Relaxed point defects in CdZn19Sn20N40 (P-4)

Each is one defect in a periodic cell, named by the atoms that it adds and removes. Nearby atoms may have rearranged, and its site needn't be the most stable one. Unless it was free, the lattice is the bulk crystal's, which may come from another functional.

Cd in place of one Sn atom (Cd2N40Sn19Zn19, charge -2), relaxed in r2SCAN:
80
Lattice="0 0 9.4468 10.7077 0 0 0 10.7077 0" pbc="T T T"
Zn 7.466 1.078 0.011
Zn 4.265 2.151 0.009
Zn 1.088 3.257 0.008
Zn 8.575 4.265 0.008
Zn 5.354 5.353 0.01
Zn 2.133 6.442 0.01
Zn 9.619 7.447 0.011
Zn 6.443 8.556 0.011
Zn 3.242 9.629 0.012
N 1.726 4.812 1.045
N 8.981 5.89 1.047
N 3.742 0.544 1.167
N 8.044 2.649 1.166
N 4.848 3.736 1.156
N 5.86 6.97 1.158
N 2.661 8.059 1.167
N 6.965 10.164 1.167
N 0.57 1.73 1.253
N 10.136 8.974 1.255
Sn 3.201 4.304 2.322
Sn 7.508 6.405 2.322
Sn 5.354 0.001 2.358
Sn 2.158 1.109 2.403
Sn 9.635 2.179 2.438
Sn 6.443 3.217 2.355
Cd 0.001 5.352 2.369
Sn 4.263 7.492 2.355
Sn 1.071 8.529 2.441
Sn 8.549 9.6 2.403
N 9.087 0.503 3.573
N 5.892 1.608 3.552
N 2.709 2.715 3.586
N 6.943 4.824 3.562
N 3.764 5.885 3.562
N 7.998 7.994 3.585
N 4.816 9.1 3.551
N 1.62 10.205 3.573
N 10.123 3.657 3.714
N 0.584 7.048 3.714
Zn 7.482 1.069 4.712
Zn 4.304 2.171 4.712
Zn 1.066 3.236 4.713
Zn 8.553 4.301 4.717
Zn 5.353 5.354 4.719
Zn 2.154 6.406 4.717
Zn 9.641 7.469 4.711
Zn 6.404 8.537 4.712
Zn 3.226 9.635 4.712
Zn 0 10.706 4.713
N 3.78 0.545 5.844
N 6.927 10.162 5.845
N 0.545 1.59 5.881
N 7.983 2.68 5.867
N 4.81 3.757 5.888
N 1.618 4.818 5.906
N 9.09 5.892 5.905
N 5.896 6.951 5.888
N 2.726 8.028 5.87
N 10.162 9.118 5.883
Sn 2.17 1.073 7.04
Sn 9.621 2.164 7.025
Sn 1.086 8.543 7.026
Sn 8.536 9.634 7.041
Sn 5.353 0 7.078
Sn 6.406 3.207 7.09
Sn 3.214 4.294 7.107
Sn 0 5.355 7.087
Sn 7.493 6.417 7.106
Sn 4.302 7.502 7.092
N 8.964 0.585 8.185
N 1.744 10.122 8.185
N 5.858 1.602 8.293
N 2.684 2.656 8.267
N 10.17 3.73 8.267
N 6.94 4.802 8.282
N 3.766 5.907 8.286
N 0.535 6.977 8.269
N 8.024 8.051 8.27
N 4.85 9.105 8.295
Cd 0.001 10.704 9.445

Cd in place of one Sn atom (Cd2N40Sn19Zn19, charge -1, atomic moments summing to 0.8 μB), relaxed in r2SCAN:
80
Lattice="0 0 9.4468 10.7077 0 0 0 10.7077 0" pbc="T T T"
Zn 7.468 1.075 0.009
Zn 4.265 2.147 0.009
Zn 1.087 3.256 0.017
Zn 8.581 4.263 0.016
Zn 5.347 5.356 0.006
Zn 2.137 6.443 0.008
Zn 9.619 7.455 0.006
Zn 6.44 8.557 0.003
Zn 3.245 9.628 0.007
N 1.726 4.822 1.063
N 8.985 5.904 1.063
N 3.743 0.539 1.166
N 8.051 2.652 1.165
N 4.85 3.736 1.151
N 5.858 6.971 1.152
N 2.664 8.055 1.164
N 6.963 10.162 1.163
N 0.576 1.734 1.258
N 10.132 8.976 1.252
Sn 3.215 4.292 2.327
Sn 7.486 6.409 2.335
Sn 5.355 0.001 2.359
Sn 2.166 1.106 2.404
Sn 9.636 2.17 2.439
Sn 6.443 3.212 2.353
Cd 0.002 5.337 2.365
Sn 4.266 7.494 2.357
Sn 1.077 8.553 2.419
Sn 8.543 9.604 2.401
N 9.086 0.502 3.577
N 5.893 1.608 3.553
N 2.711 2.711 3.592
N 6.943 4.819 3.562
N 3.759 5.883 3.562
N 7.999 7.994 3.586
N 4.815 9.1 3.554
N 1.617 10.202 3.579
N 10.125 3.664 3.704
N 0.576 7.051 3.697
Zn 10.705 0.005 4.718
Zn 7.482 1.073 4.718
Zn 4.311 2.168 4.718
Zn 1.069 3.235 4.71
Zn 8.552 4.3 4.716
Zn 5.352 5.344 4.718
Zn 2.153 6.395 4.708
Zn 9.631 7.471 4.711
Zn 6.402 8.538 4.714
Zn 3.228 9.641 4.714
N 3.776 0.546 5.848
N 6.929 10.161 5.845
N 0.543 1.594 5.882
N 7.987 2.684 5.873
N 4.817 3.756 5.897
N 1.615 4.819 5.898
N 9.092 5.891 5.9
N 5.893 6.945 5.882
N 2.706 8.021 5.85
N 10.166 9.11 5.873
Sn 2.17 1.078 7.043
Sn 9.623 2.167 7.032
Sn 1.082 8.543 7.034
Sn 8.536 9.632 7.039
Sn 5.354 0 7.078
Sn 6.413 3.207 7.101
Sn 3.212 4.29 7.103
Sn -0.001 5.354 7.087
Sn 7.494 6.418 7.099
Sn 4.296 7.497 7.079
N 8.97 0.581 8.186
N 1.743 10.123 8.183
N 5.859 1.6 8.297
N 2.677 2.663 8.277
N 10.174 3.736 8.279
N 6.952 4.811 8.299
N 3.76 5.907 8.28
N 0.535 6.974 8.273
N 8.025 8.047 8.27
N 4.843 9.097 8.284
Cd 0.005 0.003 9.445

Zn in place of one N atom (CdN39Sn20Zn20, charge +1), loosely relaxed in r2SCAN:
80
Lattice="0 0 9.4468 10.7077 0 0 0 10.7077 0" pbc="T T T"
Zn 7.529 1.093 0.004
Zn 8.562 4.261 0.011
Zn 5.348 5.36 0.012
Zn 2.129 6.447 0.002
Zn 9.637 7.451 0.002
N 3.678 0.553 1.101
N 1.586 4.854 1.15
N 7.028 10.146 1.102
N 8.028 2.66 1.186
N 4.799 3.751 1.166
N 9.093 5.856 1.163
N 5.904 6.964 1.173
N 2.68 8.043 1.178
N 10.121 8.979 1.24
N 0.566 1.747 1.275
Sn 5.355 0.001 2.107
Sn 6.416 3.221 2.344
Sn 3.184 4.325 2.33
Sn 4.292 7.489 2.346
Sn 2.148 1.096 2.396
Sn 9.628 2.172 2.422
Sn 10.697 5.35 2.376
Sn 7.504 6.397 2.368
Sn 1.053 8.528 2.371
Sn 8.557 9.61 2.411
N 5.854 1.525 3.529
N 4.846 9.185 3.534
N 9.109 0.523 3.567
N 2.669 2.725 3.576
N 10.147 3.781 3.607
N 6.931 4.804 3.575
N 3.76 5.902 3.566
N 0.556 6.936 3.591
N 8.035 7.986 3.584
N 1.583 10.175 3.557
Zn 4.3 2.467 4.62
Zn 3.041 9.39 4.598
Zn 8.539 4.304 4.739
Zn 5.353 5.377 4.736
Zn 2.147 6.378 4.729
Zn 9.658 7.464 4.732
Zn 10.702 0.015 4.75
Zn 5.141 0.084 4.829
Zn 7.606 1.1 4.754
Zn 1.038 3.228 4.752
Zn 6.498 8.457 4.756
N 0.485 1.622 5.864
N 7.979 2.709 5.877
N 4.81 3.789 5.941
N 1.604 4.824 5.896
N 9.099 5.883 5.891
N 5.892 6.939 5.912
N 2.71 7.988 5.891
N 10.216 9.076 5.851
N 6.999 10.138 5.871
Sn 2.251 1.071 6.902
Sn 9.621 2.17 7.049
Sn 8.612 9.599 7.049
Sn 6.412 3.205 7.126
Sn 3.17 4.286 7.139
Sn 10.702 5.351 7.095
Sn 7.509 6.397 7.105
Sn 4.307 7.495 7.121
Sn 1.089 8.556 7.077
Sn 5.382 10.706 7.241
N 8.972 0.575 8.177
N 1.722 10.159 8.173
N 2.606 2.676 8.292
N 10.141 3.749 8.291
N 6.946 4.811 8.32
N 3.746 5.903 8.315
N 0.54 6.962 8.288
N 8.063 8.012 8.276
N 5.858 1.64 8.386
N 4.85 9.073 8.37
Cd 0.015 0.026 9.432
Zn 4.187 2.198 9.431
Zn 1.041 3.24 9.439
Zn 6.504 8.515 9.443
Zn 3.172 9.614 9.427

Zn in place of one N atom (CdN39Sn20Zn20, charge +3), relaxed in r2SCAN:
80
Lattice="0 0 9.4468 10.7077 0 0 0 10.7077 0" pbc="T T T"
Zn 7.543 1.103 0.023
Zn 4.223 2.229 0.028
Zn 1.045 3.244 0.004
Zn 8.564 4.262 0.016
Zn 5.35 5.368 0.023
Zn 2.114 6.451 0.006
Zn 9.608 7.454 0
Zn 6.484 8.502 0.026
Zn 3.159 9.604 0.024
N 3.68 0.565 1.101
N 1.582 4.848 1.146
N 7.01 10.158 1.11
N 8.024 2.663 1.204
N 4.804 3.77 1.194
N 9.081 5.862 1.167
N 5.888 6.97 1.201
N 2.657 8.04 1.195
N 10.105 8.981 1.239
N 0.565 1.735 1.263
Sn 5.345 0.007 2.127
Sn 3.177 4.341 2.341
Sn 2.143 1.095 2.399
Sn 9.632 2.171 2.423
Sn 6.42 3.236 2.363
Sn 10.685 5.348 2.376
Sn 7.497 6.4 2.381
Sn 4.271 7.489 2.359
Sn 1.027 8.518 2.383
Sn 8.543 9.616 2.414
N 9.097 0.528 3.578
N 5.836 1.526 3.561
N 2.661 2.725 3.576
N 10.15 3.772 3.613
N 6.932 4.809 3.596
N 3.741 5.912 3.587
N 0.525 6.931 3.603
N 8.009 8.005 3.596
N 4.825 9.204 3.56
N 1.569 10.174 3.559
Zn 4.306 2.524 4.589
Zn 3.021 9.344 4.563
Zn 7.593 1.119 4.746
Zn 1.048 3.247 4.738
Zn 8.546 4.313 4.742
Zn 5.35 5.391 4.738
Zn 2.118 6.375 4.733
Zn 9.623 7.461 4.738
Zn 10.686 10.706 4.735
Zn 6.46 8.45 4.752
Zn 5.095 0.1 4.867
N 0.567 1.599 5.853
N 8.012 2.702 5.879
N 4.829 3.792 5.946
N 1.595 4.817 5.908
N 9.087 5.886 5.903
N 5.874 6.952 5.923
N 2.678 7.989 5.897
N 10.142 9.1 5.859
N 6.833 10.198 5.905
Sn 9.647 2.17 7.046
Sn 8.531 9.619 7.049
Sn 2.181 1.092 7.052
Sn 6.441 3.224 7.126
Sn 3.191 4.326 7.119
Sn 10.692 5.358 7.102
Sn 7.494 6.404 7.109
Sn 4.28 7.488 7.123
Sn 1.037 8.538 7.05
Sn 5.345 0.005 7.387
N 8.965 0.579 8.158
N 1.733 10.136 8.157
N 2.664 2.685 8.278
N 10.159 3.739 8.29
N 6.95 4.821 8.332
N 3.738 5.903 8.334
N 0.52 6.973 8.297
N 8.025 8.034 8.274
N 5.879 1.674 8.406
N 4.817 9.042 8.405
Cd 10.691 0.013 9.442

Zn in place of one N atom (CdN39Sn20Zn20, charge +2, atomic moments summing to 0.7 μB), loosely relaxed in r2SCAN:
80
Lattice="0 0 9.4468 10.7077 0 0 0 10.7077 0" pbc="T T T"
Zn 7.529 1.1 0.015
Zn 4.195 2.219 0.011
Zn 1.034 3.247 0.009
Zn 8.553 4.264 0.021
Zn 5.338 5.366 0.021
Zn 2.115 6.451 0.009
Zn 9.616 7.454 0.005
Zn 6.485 8.514 0.014
Zn 3.158 9.612 0.006
N 3.674 0.562 1.107
N 7.015 10.155 1.111
N 8.021 2.663 1.201
N 4.796 3.762 1.187
N 1.578 4.854 1.158
N 9.081 5.861 1.17
N 5.891 6.969 1.189
N 2.662 8.045 1.191
N 10.108 8.982 1.244
N 0.561 1.743 1.278
Sn 5.346 0.006 2.122
Sn 3.175 4.335 2.343
Sn 2.142 1.098 2.407
Sn 9.626 2.176 2.429
Sn 6.414 3.231 2.359
Sn 10.685 5.353 2.382
Sn 7.493 6.398 2.378
Sn 4.277 7.489 2.355
Sn 1.034 8.526 2.384
Sn 8.545 9.615 2.417
N 5.844 1.528 3.544
N 4.834 9.192 3.544
N 9.099 0.528 3.574
N 2.664 2.726 3.586
N 10.145 3.78 3.617
N 6.926 4.808 3.593
N 3.744 5.91 3.583
N 0.533 6.937 3.604
N 8.018 7.995 3.591
N 1.573 10.176 3.566
Zn 4.304 2.486 4.612
Zn 3.035 9.371 4.581
Zn 10.689 0.01 4.749
Zn 8.539 4.311 4.747
Zn 5.343 5.383 4.745
Zn 2.125 6.38 4.738
Zn 9.633 7.464 4.742
Zn 7.599 1.113 4.754
Zn 1.04 3.239 4.753
Zn 6.476 8.451 4.755
Zn 5.13 0.085 4.853
N 0.504 1.618 5.864
N 7.987 2.709 5.884
N 1.594 4.824 5.908
N 9.088 5.887 5.905
N 5.877 6.947 5.922
N 2.689 7.994 5.897
N 10.175 9.09 5.86
N 6.921 10.165 5.883
N 4.811 3.788 5.951
Sn 2.204 1.094 6.981
Sn 9.625 2.174 7.055
Sn 6.417 3.212 7.134
Sn 3.172 4.303 7.138
Sn 10.693 5.355 7.107
Sn 7.495 6.404 7.114
Sn 4.289 7.501 7.127
Sn 1.061 8.556 7.07
Sn 8.564 9.614 7.05
Sn 5.347 0.007 7.299
N 8.962 0.579 8.172
N 1.717 10.156 8.174
N 2.62 2.689 8.3
N 10.141 3.748 8.3
N 6.938 4.817 8.331
N 3.735 5.908 8.325
N 0.525 6.972 8.296
N 8.038 8.027 8.279
N 5.858 1.654 8.402
N 4.829 9.066 8.391
Cd 10.7 0.024 9.442

Zn in place of one Sn atom (CdN40Sn19Zn20, charge -2), relaxed in r2SCAN:
80
Lattice="0 0 9.4468 10.7077 0 0 0 10.7077 0" pbc="T T T"
Cd 10.704 0.017 0.01
Zn 7.462 1.12 0.038
Zn 4.295 2.174 0.04
Zn 1.079 3.245 0.017
Zn 8.535 4.232 0.04
Zn 5.361 5.308 0.04
Zn 2.142 6.436 0.012
Zn 9.62 7.458 0.007
Zn 6.447 8.566 0.009
Zn 3.249 9.64 0.01
N 4.838 3.736 1.147
N 5.902 6.962 1.143
N 3.737 0.535 1.165
N 8.004 2.672 1.16
N 1.617 4.845 1.175
N 9.101 5.866 1.159
N 2.674 8.042 1.164
N 6.961 10.166 1.158
N 0.568 1.741 1.281
N 10.131 8.975 1.261
Zn 6.417 3.217 2.347
Sn 3.281 4.27 2.333
Sn 4.301 7.493 2.349
Sn 5.374 0.066 2.382
Sn 2.165 1.102 2.408
Sn 9.554 2.188 2.379
Sn -0.001 5.34 2.371
Sn 7.474 6.348 2.38
Sn 1.083 8.545 2.406
Sn 8.531 9.621 2.404
N 5.904 1.638 3.548
N 4.819 9.104 3.538
N 9.101 0.532 3.574
N 2.7 2.708 3.599
N 10.162 3.765 3.605
N 6.939 4.788 3.556
N 3.757 5.893 3.556
N 0.545 6.936 3.596
N 8.009 7.998 3.574
N 1.61 10.175 3.578
Zn 10.698 0.012 4.711
Zn 7.447 1.106 4.681
Zn 4.36 2.168 4.683
Zn 1.079 3.235 4.712
Zn 8.497 4.301 4.686
Zn 5.389 5.32 4.683
Zn 2.17 6.391 4.714
Zn 9.618 7.47 4.712
Zn 6.4 8.54 4.704
Zn 3.241 9.632 4.711
N 3.769 0.543 5.847
N 6.938 10.156 5.842
N 0.536 1.611 5.87
N 8.013 2.695 5.867
N 4.815 3.759 5.9
N 1.613 4.821 5.899
N 9.102 5.889 5.894
N 5.884 6.949 5.886
N 2.699 8.011 5.855
N 10.175 9.095 5.861
Sn 2.171 1.087 7.04
Sn 9.62 2.166 7.047
Sn 1.084 8.543 7.039
Sn 8.54 9.625 7.034
Sn 5.357 0 7.069
Sn 6.419 3.21 7.092
Sn 3.219 4.285 7.104
Sn 10.704 5.35 7.089
Sn 7.49 6.415 7.086
Sn 4.292 7.489 7.09
N 8.97 0.569 8.179
N 1.732 10.13 8.184
N 5.862 1.6 8.277
N 2.664 2.669 8.286
N 10.172 3.743 8.287
N 6.962 4.817 8.287
N 3.746 5.898 8.3
N 0.538 6.968 8.284
N 8.042 8.031 8.276
N 4.842 9.097 8.285

Zn in place of one Sn atom (CdN40Sn19Zn20, charge -1, atomic moments summing to 0.8 μB), relaxed in r2SCAN:
80
Lattice="0 0 9.4468 10.7077 0 0 0 10.7077 0" pbc="T T T"
Cd 10.702 0.013 0.008
Zn 7.464 1.114 0.039
Zn 4.306 2.167 0.043
Zn 1.075 3.246 0.012
Zn 8.536 4.232 0.038
Zn 5.361 5.315 0.038
Zn 2.137 6.44 0.006
Zn 9.622 7.459 0.003
Zn 6.448 8.569 0.006
Zn 3.249 9.64 0.009
N 5.899 6.963 1.14
N 3.745 0.541 1.166
N 8.005 2.677 1.168
N 4.847 3.747 1.163
N 1.618 4.846 1.168
N 9.104 5.863 1.155
N 2.674 8.043 1.161
N 6.965 10.17 1.161
N 0.571 1.74 1.275
N 10.132 8.971 1.26
Zn 6.427 3.188 2.346
Sn 3.264 4.275 2.344
Sn 4.297 7.498 2.35
Sn 5.376 0.056 2.385
Sn 2.165 1.099 2.407
Sn 9.565 2.175 2.38
Sn 0.002 5.344 2.37
Sn 7.479 6.363 2.364
Sn 1.084 8.545 2.407
Sn 8.536 9.616 2.405
N 5.9 1.641 3.547
N 6.929 4.784 3.54
N 4.819 9.104 3.544
N 9.1 0.529 3.579
N 2.697 2.707 3.599
N 10.157 3.763 3.599
N 3.759 5.893 3.558
N 0.545 6.935 3.597
N 8.006 7.993 3.578
N 1.611 10.176 3.58
Zn 10.705 0.012 4.717
Zn 7.45 1.1 4.683
Zn 4.353 2.167 4.685
Zn 1.077 3.233 4.713
Zn 8.502 4.287 4.68
Zn 5.383 5.322 4.682
Zn 2.169 6.395 4.716
Zn 9.621 7.472 4.713
Zn 6.399 8.542 4.707
Zn 3.241 9.636 4.717
N 6.937 10.159 5.843
N 3.772 0.549 5.853
N 0.54 1.615 5.874
N 8.008 2.694 5.859
N 4.815 3.761 5.896
N 1.611 4.82 5.896
N 9.088 5.879 5.876
N 5.885 6.944 5.88
N 2.701 8.012 5.857
N 10.173 9.096 5.861
Sn 2.174 1.091 7.048
Sn 9.619 2.164 7.045
Sn 1.085 8.546 7.039
Sn 8.541 9.626 7.036
Sn 5.359 0.002 7.074
Sn 6.418 3.213 7.09
Sn 3.218 4.288 7.099
Sn 10.699 5.348 7.081
Sn 7.489 6.415 7.089
Sn 4.292 7.49 7.09
N 8.965 0.574 8.184
N 1.733 10.133 8.187
N 5.865 1.607 8.287
N 2.676 2.679 8.301
N 10.168 3.743 8.282
N 6.96 4.816 8.29
N 3.746 5.897 8.304
N 0.532 6.965 8.276
N 8.04 8.031 8.275
N 4.845 9.098 8.287

Sn in place of one N atom (CdN39Sn21Zn19, charge +1), loosely relaxed in r2SCAN:
80
Lattice="0 0 9.4468 10.7077 0 0 0 10.7077 0" pbc="T T T"
Zn 7.492 1.082 0.015
Zn 4.29 2.143 0.031
Zn 8.571 4.272 0.026
Zn 5.349 5.341 0.031
Zn 9.613 7.46 0.033
Zn 6.424 8.559 0.016
Cd 0.013 10.667 -0.001
Sn 1.603 4.8 0.724
N 3.74 0.534 1.17
N 8.109 2.653 1.163
N 4.936 3.702 1.19
N 8.985 5.9 1.201
N 5.825 6.971 1.152
N 2.647 8.047 1.211
N 6.969 10.17 1.152
N 0.629 1.791 1.289
N 10.135 8.981 1.273
Sn 5.365 10.703 2.348
Sn 2.211 1.095 2.446
Sn 9.651 2.188 2.443
Sn 6.521 3.187 2.372
Sn 7.403 6.442 2.376
Sn 4.268 7.48 2.394
Sn 8.533 9.627 2.398
Sn 3.41 4.219 2.536
Sn 10.521 5.411 2.546
Sn 1.044 8.542 2.457
N 5.91 1.591 3.544
N 4.823 9.1 3.542
N 9.094 0.541 3.558
N 6.946 4.818 3.581
N 7.988 8.025 3.582
N 1.606 10.183 3.583
N 2.749 2.637 3.712
N 10.11 3.746 3.721
N 3.811 5.911 3.67
N 0.5 6.991 3.712
Zn 10.682 0.014 4.688
Zn 7.463 1.041 4.71
Zn 1.092 3.237 4.748
Zn 2.157 6.395 4.745
Zn 6.411 8.579 4.716
Zn 3.25 9.624 4.687
Zn 4.391 2.132 4.776
Zn 8.488 4.316 4.791
Zn 5.404 5.341 4.793
Zn 9.547 7.501 4.769
N 3.837 0.491 5.823
N 0.535 1.595 5.844
N 7.927 2.674 5.834
N 2.708 8.028 5.831
N 10.113 9.146 5.83
N 4.822 3.754 5.934
N 1.612 4.821 5.918
N 9.092 5.892 5.933
N 5.961 6.969 5.871
N 6.942 10.162 5.872
Sn 2.205 1.02 6.93
Sn 9.553 2.108 6.934
Sn 1.05 8.604 6.924
Sn 4.354 7.547 6.999
Sn 5.382 0.007 7.109
Sn 6.412 3.214 7.138
Sn 3.211 4.298 7.112
Sn 0.005 5.352 7.1
Sn 7.5 6.42 7.142
Sn 8.526 9.613 7.071
N 1.736 10.125 8.149
N 8.991 0.572 8.191
N 2.712 2.579 8.212
N 10.085 3.677 8.195
N 3.818 5.96 8.233
N 0.499 7.065 8.209
N 5.878 1.605 8.323
N 6.961 4.814 8.329
N 8.033 8.036 8.32
N 4.84 9.099 8.292
Zn 0.894 2.697 9.028
Zn 2.297 6.962 9.081
Zn 3.251 9.679 9.43

Sn in place of one N atom (CdN39Sn21Zn19, charge +3), loosely relaxed in r2SCAN:
80
Lattice="0 0 9.4468 10.7077 0 0 0 10.7077 0" pbc="T T T"
Zn 7.405 1.055 0.024
Zn 4.317 2.008 0.033
Zn 8.485 4.258 0.033
Zn 5.489 5.421 0.022
Zn 9.597 7.464 0.023
Zn 6.454 8.559 0.022
Zn 3.281 9.606 0.023
Cd 10.665 10.635 0.021
Zn 3.134 4.435 0.072
Sn 0.793 2.803 0.363
N 7.799 2.706 1.133
N 3.879 0.442 1.173
N 4.625 3.778 1.245
N 9.081 5.855 1.163
N 5.886 6.963 1.188
N 2.675 8.017 1.211
N 7.01 10.13 1.181
N 1.565 4.586 1.321
N 10.142 8.971 1.289
Sn 2.241 1.031 2.294
Sn 9.439 2.22 2.312
Sn 6.308 3.224 2.402
Sn 10.625 5.357 2.442
Sn 7.493 6.423 2.389
Sn 4.286 7.468 2.398
Sn 1.078 8.546 2.442
Sn 8.559 9.615 2.446
Sn 5.429 10.639 2.404
Sn 3.165 4.215 2.748
N 9.093 0.579 3.561
N 5.864 1.584 3.575
N 10.081 3.742 3.611
N 6.911 4.823 3.566
N 0.521 6.937 3.604
N 8.012 8 3.62
N 4.814 9.061 3.6
N 1.618 10.196 3.564
N 2.624 2.536 3.734
N 3.724 5.922 3.677
Zn 10.702 0.033 4.693
Zn 7.47 1.081 4.729
Zn 0.935 3.138 4.732
Zn 8.491 4.293 4.749
Zn 3.23 9.632 4.729
Zn 4.316 2.023 4.763
Zn 5.394 5.38 4.755
Zn 2.092 6.463 4.763
Zn 9.611 7.472 4.761
Zn 6.408 8.535 4.752
N 4.83 3.711 5.817
N 1.509 4.803 5.814
N 3.752 0.497 5.919
N 0.502 1.58 5.938
N 7.977 2.691 5.879
N 9.087 5.861 5.917
N 5.886 6.938 5.918
N 2.672 8.024 5.89
N 10.152 9.126 5.852
N 6.936 10.166 5.86
Sn 3.169 4.262 6.839
Sn 9.561 2.125 7.048
Sn 1.043 8.583 7.025
Sn 2.146 1.052 7.064
Sn 6.39 3.199 7.098
Sn 10.682 5.327 7.108
Sn 7.497 6.424 7.108
Sn 4.288 7.508 7.07
Sn 8.528 9.615 7.056
Sn 5.359 10.667 7.103
N 8.952 0.564 8.242
N 3.69 5.83 8.229
N 5.837 1.595 8.275
N 2.614 2.744 8.322
N 10.159 3.687 8.347
N 6.941 4.804 8.282
N 0.483 6.979 8.26
N 8.037 8.026 8.299
N 4.848 9.052 8.309
N 1.727 10.126 8.25
Zn 2.097 6.751 9.312

Sn in place of one N atom (CdN39Sn21Zn19, charge +5), loosely relaxed in r2SCAN:
80
Lattice="0 0 9.4468 10.7077 0 0 0 10.7077 0" pbc="T T T"
Zn 4.287 2.097 0.012
Zn 8.529 4.234 0.015
Zn 5.467 5.253 0.01
Zn 3.348 6.964 0.01
Zn 9.491 7.46 0.018
Zn 6.388 8.511 0
Sn 0.943 2.884 0.109
Zn 1.175 5.99 0.072
Cd 0.005 10.695 0.058
N 7.987 2.628 1.139
N 4.766 3.716 1.133
N 6.953 10.107 1.145
N 3.774 0.508 1.178
N 9.101 5.811 1.186
N 5.81 6.919 1.181
N 10.153 8.953 1.242
N 1.459 4.594 1.289
N 2.774 8.109 1.331
Sn 6.361 3.165 2.347
Sn 3.243 4.247 2.415
Sn 7.452 6.369 2.357
Sn 1.046 8.474 2.439
Sn 8.522 9.548 2.374
Sn 5.397 10.654 2.381
Sn 2.269 0.97 2.48
Sn 9.425 2.109 2.5
Sn 10.553 5.279 2.563
Sn 4.364 7.476 2.588
N 6.92 4.753 3.527
N 9.075 0.44 3.59
N 5.876 1.57 3.559
N 2.658 2.638 3.584
N 3.719 5.823 3.629
N 0.525 6.876 3.631
N 8.023 7.951 3.56
N 1.572 10.119 3.589
N 10.121 3.624 3.676
N 4.857 9.123 3.668
Zn 4.319 2.092 4.745
Zn 8.421 4.213 4.746
Zn 5.367 5.245 4.733
Zn 9.592 7.467 4.748
Zn 6.501 8.541 4.74
Zn 10.671 10.635 4.75
Zn 7.42 1.016 4.754
Zn 1.068 3.105 4.757
Zn 2.118 6.34 4.753
Zn 3.224 9.613 4.751
N 9.037 5.811 5.817
N 5.953 6.884 5.777
N 2.652 7.977 5.823
N 3.762 0.504 5.866
N 0.512 1.527 5.89
N 7.964 2.623 5.875
N 4.786 3.682 5.901
N 1.588 4.733 5.877
N 10.153 9.045 5.897
N 6.957 10.127 5.896
Sn 10.632 5.264 6.946
Sn 4.358 7.499 6.871
Sn 2.148 0.993 7.02
Sn 9.566 2.053 7.012
Sn 1.074 8.519 7.041
Sn 6.387 3.148 7.112
Sn 3.191 4.237 7.066
Sn 7.477 6.365 7.077
Sn 8.541 9.566 7.095
Sn 5.352 10.656 7.093
N 3.94 5.847 8.129
N 0.347 6.917 8.17
N 1.71 10.09 8.241
N 8.989 0.524 8.255
N 5.835 1.552 8.306
N 2.62 2.621 8.315
N 10.159 3.668 8.281
N 6.994 4.747 8.277
N 7.969 7.971 8.288
N 4.798 9.001 8.254
Zn 7.427 1.019 9.443
Zn 3.275 9.684 9.436

Sn in place of one N atom (CdN39Sn21Zn19, charge -1), relaxed in r2SCAN:
80
Lattice="0 0 9.4468 10.7077 0 0 0 10.7077 0" pbc="T T T"
Zn 7.493 1.083 0.013
Zn 4.277 2.173 0.025
Zn 8.589 4.258 0.02
Zn 5.334 5.351 0.024
Zn 9.612 7.431 0.029
Zn 6.411 8.566 0.014
Sn 1.603 4.826 0.776
N 5.819 6.979 1.15
N 3.758 0.58 1.176
N 8.112 2.646 1.165
N 4.947 3.72 1.193
N 8.969 5.881 1.207
N 2.687 8.215 1.203
N 6.97 10.17 1.151
N 0.573 1.583 1.277
N 10.121 8.929 1.28
Sn 5.365 0.003 2.347
Sn 2.198 1.089 2.439
Sn 9.674 2.167 2.42
Sn 6.528 3.191 2.371
Sn 7.39 6.443 2.375
Sn 4.243 7.487 2.373
Sn 8.539 9.62 2.394
Sn 3.403 4.234 2.535
Sn 1.053 8.542 2.452
Sn 10.531 5.437 2.555
N 5.916 1.598 3.543
N 4.837 9.098 3.53
N 9.083 0.535 3.559
N 6.951 4.819 3.587
N 7.982 8.022 3.581
N 1.613 10.177 3.602
N 2.75 2.63 3.712
N 10.109 3.737 3.704
N 3.836 5.928 3.682
N 0.495 7.019 3.745
Zn 10.679 0.008 4.678
Zn 7.469 1.041 4.705
Zn 1.092 3.241 4.736
Zn 2.164 6.391 4.741
Zn 6.404 8.579 4.713
Zn 3.259 9.617 4.678
Zn 4.388 2.134 4.771
Zn 8.505 4.307 4.789
Zn 5.407 5.355 4.804
Zn 9.543 7.514 4.78
N 3.843 0.485 5.807
N 0.527 1.593 5.822
N 7.929 2.665 5.832
N 2.72 8.026 5.822
N 10.106 9.157 5.837
N 4.822 3.761 5.933
N 1.614 4.818 5.916
N 9.097 5.888 5.932
N 5.967 6.98 5.883
N 6.937 10.163 5.865
Sn 2.197 1.024 6.908
Sn 9.565 2.101 6.941
Sn 1.058 8.588 6.913
Sn 4.345 7.544 7.015
Sn 5.38 0.018 7.1
Sn 6.416 3.215 7.13
Sn 3.203 4.294 7.127
Sn 0.012 5.337 7.115
Sn 7.504 6.416 7.139
Sn 8.517 9.609 7.068
N 1.745 10.121 8.113
N 8.975 0.563 8.182
N 2.724 2.549 8.171
N 10.076 3.656 8.178
N 3.804 5.967 8.235
N 0.491 7.07 8.191
N 5.879 1.612 8.322
N 6.96 4.813 8.329
N 8.025 8.033 8.322
N 4.843 9.115 8.283
Zn 0.943 2.765 9.155
Zn 2.259 6.937 9.202
Zn 3.257 9.741 9.414
Cd 0.002 10.592 9.403
